Relaxed structures: Ag9In4 with Ni on 7 of 36 Ag sites and Al on 3 of 16 In sites

The cell and atoms relaxed within their starting symmetry. The learned potential PET-MAD chose the sites of any additives.

The crystal (Ag29Al3In13Ni7), relaxed in r2SCAN:
52
Lattice="9.645 -0.0023 0.0635 -0.0022 9.7124 -0.0228 0.0631 -0.0226 9.6512" pbc="T T T"
In 3.381 3.183 0.178
In 6.397 6.387 0.276
Ag 1.144 1.185 1.093
Ag 8.485 8.618 1.134
Ni 5.166 4.474 1.619
Ag 7.964 1.704 1.72
Ag 1.432 4.777 1.736
Ag 1.806 8.072 1.653
Ag 4.707 8.355 1.834
Ag 5.129 1.683 1.952
Ag 7.931 4.462 1.961
In 9.345 6.702 3.108
In 3.622 6.035 3.187
Ag 6.403 6.437 3.18
Ag 3.268 3.267 3.251
In 2.931 0.465 3.384
In 0.282 2.74 3.434
In 6.694 9.608 3.438
Ag 9.573 9.64 3.502
Al 5.92 3.588 3.816
Ni 7.606 2.032 4.586
Ag 1.867 7.854 4.563
Ag 4.84 8.114 4.85
Ni 4.851 1.62 4.917
Ag 1.537 4.806 4.885
Ag 8.149 4.814 4.863
Ni 2.067 2.065 5.336
Ag 7.706 7.733 5.334
Al 5.804 5.703 5.96
Al 3.85 3.564 6.076
Ag 0.184 9.685 6.144
Ni 6.268 3.338 6.295
In 9.26 2.818 6.539
Ag 3.281 6.408 6.473
In 3.287 9.693 6.508
In 6.652 0.611 6.631
In 0.357 6.672 6.636
Ni 4.616 1.98 7.697
Ag 7.788 5.122 7.7
Ag 5.238 7.853 7.742
Ag 1.84 4.509 7.806
Ag 1.793 1.755 7.996
Ni 4.87 4.77 8.054
Ag 7.998 8.019 8.08
Ag 1.209 8.629 8.602
Ag 8.78 0.931 8.709
In 6.523 3.043 9.212
Ag 3.558 0.117 9.507
Ag 6.28 0.092 9.541
Ag 9.513 3.443 9.514
In 3.309 6.415 9.492
Ag 9.665 6.24 9.651
